Relaxed structures from a DFT study of the aqueous cleavage of the Nb-O bond of NbO(OH)2-ONbO(OH)2 (a cluster model of Nb2O5) by water; 3 further explicit waters, hydrolysis

They can include metastable forms and fragments. Learned potentials proposed many of the starting structures.

The reactants' complex (12 H, 2 Nb and 11 O atoms, singlet), relaxed in B3LYP-D4 in a continuum of water:
25
pbc="F F F"
O 1.317 2.072 1.625
Nb 0.912 2.095 -0.077
O 2.15 3.205 -1.045
O -0.915 2.734 -0.293
O 1.002 0.366 -0.732
Nb 0.965 -1.654 -0.762
O 2.198 -2.017 -1.936
O 1.954 -1.81 0.893
O 0.049 -3.398 -0.797
O -0.947 -1.247 0.711
O -0.631 -1.095 -2.27
O 0.565 -0.308 2.806
O -2.344 0.48 -0.97
H 2.836 3.747 -0.622
H -1.377 3.191 0.429
H 1.575 -1.409 1.706
H -0.772 -3.462 -0.284
H -1.576 -0.612 0.307
H -0.617 -0.837 1.543
H -1.109 -1.855 -2.638
H -1.326 -0.479 -1.903
H 0.463 -0.295 3.769
H 0.856 0.596 2.54
H -3.272 0.62 -1.21
H -1.956 1.369 -0.788

The products' complex (12 H, 2 Nb and 11 O atoms, singlet), relaxed in B3LYP-D4 in a continuum of water:
25
pbc="F F F"
O -2.552 0.832 0.632
Nb -2.145 -0.847 0.83
O -3.625 -1.852 1.533
O -0.649 -0.94 2.032
O -1.635 -1.562 -0.853
Nb 2.337 -0.475 -0.442
O 1.745 1.098 0.056
O 1.723 -0.828 -2.204
O 4.252 -0.568 -0.412
O -0.637 2.165 -1.003
O 0.567 1.37 2.566
O 1.616 -1.77 0.749
O -0.723 0.124 -2.754
H -4.469 -1.451 1.796
H -0.227 -0.085 2.343
H 0.852 -0.474 -2.532
H 4.825 0.158 -0.117
H 0.209 1.874 -0.598
H -1.324 1.824 -0.393
H 1.246 1.316 3.257
H 1.065 1.372 1.718
H -1.372 -0.99 -1.625
H 0.789 -1.572 1.262
H -1.126 0.311 -3.615
H -0.743 0.97 -2.227
